Relaxed structures: P-6m2 WC(10-10) on Pm-3n Nb3Pt(110)

9 cells of WC(10-10) on 2 of Nb3Pt(110), with [1-219] along [1-11]; the film is strained by +2.5% and −0.9% in the plane and −0.4% along its normal. The learned potential PET-MAD placed the film on the substrate, for up to three pairs of terminations. DFT then relaxed up to 6 Å on each side of the interface, with the rest of the substrate held and the rest of the film rigid, and the same atoms of each slab alone.

The interface (45 C, 48 Nb, 16 Pt and 45 W atoms), relaxed in r2SCAN+rVV10:
154
Lattice="5.1591 7.2961 0 -5.1591 7.2961 0 0 0 40.32" pbc="T T F"
Nb 0.029 2.618 7.376
Nb -2.552 8.31 7.37
Nb 2.607 8.31 7.37
Nb 0.029 9.914 7.376
Pt 0.007 0.015 8.229
Pt 0.007 7.311 8.229
Pt -2.571 10.919 8.222
Pt 2.588 10.919 8.222
Nb -0.001 4.519 8.972
Nb -2.584 6.427 8.97
Nb 2.575 6.427 8.97
Nb -0.002 11.815 8.972
Nb -1.284 1.83 9.995
Nb -3.864 9.117 9.996
Nb -1.284 9.126 9.995
Nb 1.295 9.117 9.996
Nb -2.584 4.619 10.805
Nb 2.575 4.619 10.805
Nb -0.004 6.319 10.817
Nb -0.004 13.615 10.817
Pt 0.002 3.664 11.761
Pt -2.579 7.28 11.758
Pt 2.58 7.28 11.758
Pt 0.003 10.96 11.761
Nb 0 0.912 12.654
Nb 0 8.208 12.654
Nb -2.579 10.032 12.654
Nb 2.579 10.032 12.654
Nb -3.869 5.472 13.566
Nb -1.29 5.472 13.566
Nb 1.29 5.472 13.566
Nb 3.869 5.472 13.566
Nb 0 2.736 14.478
Nb -2.579 8.208 14.478
Nb 2.579 8.208 14.478
Nb 0 10.032 14.478
Pt 0 0 15.39
Pt -2.579 3.648 15.39
Pt 2.58 3.648 15.39
Pt 0 7.296 15.39
Nb -0.014 4.575 16.326
Nb -2.565 6.369 16.326
Nb 2.565 6.351 16.262
Nb 0.014 11.889 16.262
Nb 1.289 1.824 17.224
Nb -1.275 1.883 17.247
Nb -1.306 9.06 17.247
Nb 1.289 9.12 17.232
Nb 2.571 4.478 18.055
Nb 0.008 13.762 18.054
Nb -2.511 4.488 18.162
Nb -0.069 6.456 18.161
Pt 2.587 7.391 18.835
Pt -0.01 10.849 18.835
Pt 0.071 3.58 19.065
Pt -2.654 7.363 19.066
Nb -0.093 1.021 20.227
Nb -2.487 9.924 20.228
Nb -0.017 8.278 20.341
Nb 2.592 9.96 20.34
Nb 3.867 5.473 20.454
Nb 1.415 5.626 20.5
Nb 1.159 12.612 20.5
Nb -1.293 5.469 20.701
C 1.288 9.12 21.99
C -1.608 3.5 22.177
C 2.96 6.636 22.169
C -0.976 7.444 22.177
C -0.385 11.603 22.168
C 0.157 1.039 22.277
C -2.742 9.905 22.277
C 0.617 5.082 22.354
C -3.201 5.862 22.354
W 3.3 8.72 22.931
W -0.726 9.519 22.931
W 0.414 3.045 22.991
W 2.716 4.639 23.002
W 1 7.097 22.994
W -2.998 7.899 22.991
W 1.574 11.143 22.993
W -0.142 13.601 23.002
W -1.292 5.472 23.212
C -0.723 2.229 24.662
C 1.571 3.845 24.688
C 3.867 5.472 24.668
C -4.155 7.099 24.688
C 2.154 7.91 24.653
C -1.862 8.715 24.662
C 0.421 10.329 24.653
C -2.463 4.636 24.757
C -0.121 6.308 24.758
W 1.287 1.824 25.501
W -0.424 4.239 25.541
W 1.867 5.878 25.513
W -2.161 6.705 25.541
W 4.152 7.501 25.5
W 0.141 8.319 25.505
W 2.434 9.92 25.505
W -1.577 10.738 25.5
W 0.708 12.361 25.513
C 0.141 1.012 27.189
C -1.579 3.444 27.189
C 0.714 5.066 27.189
C -3.298 5.876 27.189
C 3.007 6.687 27.189
C -1.005 7.498 27.189
C 1.287 9.119 27.189
C -2.725 9.93 27.189
C -0.432 11.551 27.189
W 0.427 3.041 28.018
W 2.72 4.663 28.018
W -1.293 5.473 28.018
W 1 7.095 28.018
W -3.013 7.905 28.018
W 3.293 8.716 28.018
W -0.72 9.527 28.018
W 1.573 11.148 28.018
W -0.146 13.58 28.018
C -0.723 2.23 29.692
C 1.57 3.851 29.692
C -2.442 4.662 29.692
C 3.863 5.473 29.692
C -0.15 6.283 29.692
C -4.162 7.094 29.692
C 2.143 7.904 29.692
C -1.869 8.715 29.692
C 0.424 10.336 29.692
W 1.286 1.826 30.538
W -0.434 4.258 30.538
W 1.859 5.88 30.538
W -2.154 6.69 30.538
W 4.152 7.501 30.538
W 0.139 8.312 30.538
W 2.432 9.933 30.538
W -1.581 10.744 30.538
W 0.712 12.365 30.538
C 0.137 1.016 32.247
C -1.583 3.448 32.247
C 0.71 5.069 32.247
C -3.302 5.88 32.247
C 3.003 6.69 32.247
C -1.01 7.501 32.247
C 1.283 9.122 32.247
C -2.729 9.933 32.247
C -0.436 11.554 32.247
W 0.425 3.044 32.949
W 2.719 4.665 32.949
W -1.294 5.476 32.949
W 0.999 7.097 32.949
W -3.014 7.908 32.949
W 3.292 8.718 32.949
W -0.721 9.529 32.949
W 1.572 11.15 32.949
W -0.148 13.582 32.949

The strained slab of P-6m2 WC(10-10) alone (45 C and 45 W atoms), relaxed in r2SCAN+rVV10:
90
Lattice="5.1591 7.2961 0 -5.1591 7.2961 0 0 0 24" pbc="T T F"
C 0.133 1.014 6.725
C -1.587 3.446 6.725
C 0.706 5.067 6.724
C -3.307 5.878 6.725
C 2.999 6.688 6.725
C -1.014 7.499 6.725
C 1.279 9.12 6.724
C -2.734 9.931 6.724
C -0.441 11.552 6.725
W 0.419 3.041 7.304
W 2.712 4.662 7.304
W -1.3 5.473 7.304
W 0.992 7.094 7.304
W -3.02 7.904 7.304
W 3.285 8.715 7.304
W -0.727 9.526 7.304
W 1.566 11.147 7.304
W -0.154 13.579 7.304
C -0.727 2.23 9.02
C 1.566 3.851 9.02
C -2.447 4.662 9.02
C 3.859 5.472 9.02
C -0.154 6.283 9.02
C -4.167 7.094 9.02
C 2.139 7.904 9.02
C -1.874 8.715 9.02
C 0.419 10.336 9.02
W 1.279 1.824 9.832
W -0.441 4.256 9.832
W 1.852 5.878 9.832
W -2.16 6.688 9.832
W 4.145 7.499 9.832
W 0.133 8.31 9.832
W 2.426 9.931 9.832
W -1.587 10.742 9.832
W 0.706 12.363 9.832
C 0.133 1.013 11.509
C -1.587 3.445 11.509
C 0.706 5.066 11.509
C -3.307 5.877 11.509
C 2.999 6.687 11.509
C -1.014 7.498 11.509
C 1.279 9.119 11.509
C -2.733 9.93 11.509
C -0.44 11.551 11.509
W 0.419 3.042 12.338
W 2.712 4.663 12.338
W -1.301 5.474 12.338
W 0.992 7.095 12.338
W -3.021 7.906 12.338
W 3.285 8.716 12.338
W -0.728 9.527 12.338
W 1.565 11.149 12.338
W -0.154 13.581 12.338
C -0.731 2.23 14.011
C 1.562 3.852 14.011
C -2.45 4.662 14.011
C 3.855 5.473 14.011
C -0.158 6.283 14.011
C -4.17 7.094 14.011
C 2.135 7.905 14.011
C -1.877 8.716 14.011
C 0.416 10.337 14.011
W 1.278 1.827 14.858
W -0.442 4.259 14.858
W 1.851 5.88 14.858
W -2.162 6.691 14.858
W 4.144 7.501 14.858
W 0.131 8.312 14.858
W 2.424 9.933 14.858
W -1.589 10.744 14.858
W 0.704 12.365 14.858
C 0.129 1.016 16.566
C -1.591 3.448 16.566
C 0.702 5.069 16.566
C -3.311 5.88 16.566
C 2.995 6.691 16.566
C -1.018 7.501 16.566
C 1.275 9.123 16.566
C -2.737 9.933 16.566
C -0.444 11.555 16.566
W 0.417 3.044 17.269
W 2.71 4.665 17.269
W -1.302 5.476 17.269
W 0.991 7.097 17.269
W -3.022 7.908 17.269
W 3.284 8.719 17.269
W -0.729 9.529 17.269
W 1.564 11.151 17.269
W -0.156 13.583 17.269

The interface (45 C, 48 Nb, 16 Pt and 45 W atoms), relaxed in r2SCAN+rVV10:
154
Lattice="5.1591 7.2961 0 -5.1591 7.2961 0 0 0 40.32" pbc="T T F"
Nb -0.002 4.402 7.378
Nb -2.581 6.551 7.373
Nb 2.578 6.551 7.373
Nb -0.002 11.698 7.378
Nb -1.29 1.823 8.237
Nb -3.868 9.116 8.241
Nb -1.29 9.119 8.237
Nb 1.291 9.116 8.241
Nb -2.579 4.573 8.886
Nb 2.58 4.573 8.886
Nb 0 6.372 8.886
Nb 0 13.668 8.886
Pt 0 3.697 10.042
Pt -2.579 7.244 10.047
Pt 2.581 7.244 10.047
Pt 0 10.993 10.042
Nb -0.002 0.901 10.809
Nb -0.002 8.197 10.809
Nb -2.584 10.043 10.809
Nb 2.575 10.043 10.809
Nb -3.866 5.467 11.762
Nb -1.286 5.47 11.763
Nb 1.293 5.467 11.762
Nb -1.286 12.766 11.763
Nb 0 2.736 12.67
Nb -2.579 8.208 12.67
Nb 2.579 8.208 12.67
Nb 0 10.032 12.67
Pt 0 0 13.582
Pt -2.579 3.648 13.582
Pt 2.58 3.648 13.582
Pt 0 7.296 13.582
Nb 0 4.56 14.494
Nb -2.579 6.384 14.494
Nb 2.579 6.384 14.494
Nb 0 11.856 14.494
Nb -1.29 1.824 15.406
Nb 1.29 1.824 15.406
Nb -1.29 9.12 15.406
Nb 1.29 9.12 15.406
Nb -2.593 4.527 16.323
Nb 2.554 4.555 16.333
Nb 0.025 6.391 16.333
Nb 0.012 13.714 16.323
Pt -0.032 3.625 17.277
Pt -2.523 7.335 17.253
Pt 2.611 7.322 17.278
Pt -0.058 10.906 17.254
Nb 0.043 8.281 18.089
Nb -2.624 9.961 18.089
Nb 0.011 0.943 18.155
Nb 2.567 10.004 18.156
Nb -3.871 5.474 18.777
Nb -1.28 5.517 18.986
Nb 1.289 5.473 19.007
Nb -1.301 12.726 18.988
Nb -0.098 2.744 20.263
Nb -2.55 8.19 20.349
Nb 2.675 8.204 20.262
Nb -0.031 10.058 20.349
Pt 2.539 3.702 20.555
Pt -2.686 3.895 20.589
Pt 0.037 7.246 20.554
Pt 0.105 14.352 20.589
C -1.291 9.125 22.07
C -3.603 7.522 22.162
C 1.02 10.728 22.161
C -0.134 2.67 22.334
C -1.876 5.006 22.296
C 2.709 8.285 22.334
C -0.707 13.244 22.296
C 2.121 4.285 22.426
C 0.455 6.67 22.427
W 0.132 4.661 23.042
W -3.871 5.477 22.957
W 2.445 6.293 23.043
W -1.566 7.082 22.957
W 0.718 8.704 22.991
W -3.301 9.546 22.991
W -1.017 11.169 22.957
W -0.445 0.64 23.058
W 3.021 10.315 23.059
C 0.718 1.422 24.694
C -1.005 3.855 24.712
C 1.288 5.477 24.713
C -2.734 6.283 24.651
C 3.582 7.099 24.712
C -0.443 7.913 24.669
C 1.858 9.533 24.694
C -2.14 10.338 24.669
C 0.151 11.967 24.651
W -1.291 1.829 25.533
W 1.004 3.448 25.517
W -3.016 4.269 25.509
W 3.302 5.067 25.509
W -0.726 5.888 25.509
W -4.726 6.686 25.509
W 1.572 7.507 25.517
W -2.436 8.312 25.494
W -0.147 9.939 25.494
C -0.145 2.639 27.185
C 2.148 4.261 27.185
C -1.864 5.071 27.185
C 0.428 6.692 27.185
C -3.584 7.503 27.185
C 2.721 8.314 27.185
C -1.291 9.124 27.185
C 1.002 10.746 27.185
C -0.718 13.178 27.185
W -0.432 0.615 28.013
W -2.152 3.047 28.013
W 0.141 4.668 28.013
W -3.871 5.479 28.013
W 2.434 6.29 28.013
W -1.579 7.1 28.013
W 0.714 8.722 28.013
W -3.298 9.532 28.013
W -1.005 11.154 28.013
C 0.711 1.425 29.687
C -1.008 3.857 29.687
C 1.285 5.478 29.687
C -2.728 6.289 29.687
C 3.578 7.099 29.687
C -0.435 7.91 29.687
C 1.858 9.531 29.687
C -2.155 10.342 29.687
C 0.138 11.963 29.687
W -1.293 1.832 30.534
W 1 3.453 30.534
W -3.013 4.264 30.534
W 3.293 5.075 30.534
W -0.72 5.885 30.534
W -4.732 6.696 30.534
W 1.573 7.506 30.534
W -2.439 8.317 30.534
W -0.147 9.938 30.534
C -0.149 2.643 32.242
C 2.144 4.264 32.242
C -1.868 5.075 32.242
C 0.424 6.696 32.242
C -3.588 7.507 32.242
C 2.717 8.317 32.242
C -1.295 9.128 32.242
C 0.998 10.749 32.242
C -0.722 13.181 32.242
W -0.433 0.617 32.944
W -2.153 3.049 32.944
W 0.14 4.67 32.944
W -3.873 5.481 32.944
W 2.433 6.292 32.944
W -1.58 7.102 32.944
W 0.713 8.724 32.944
W -3.3 9.534 32.944
W -1.007 11.156 32.944
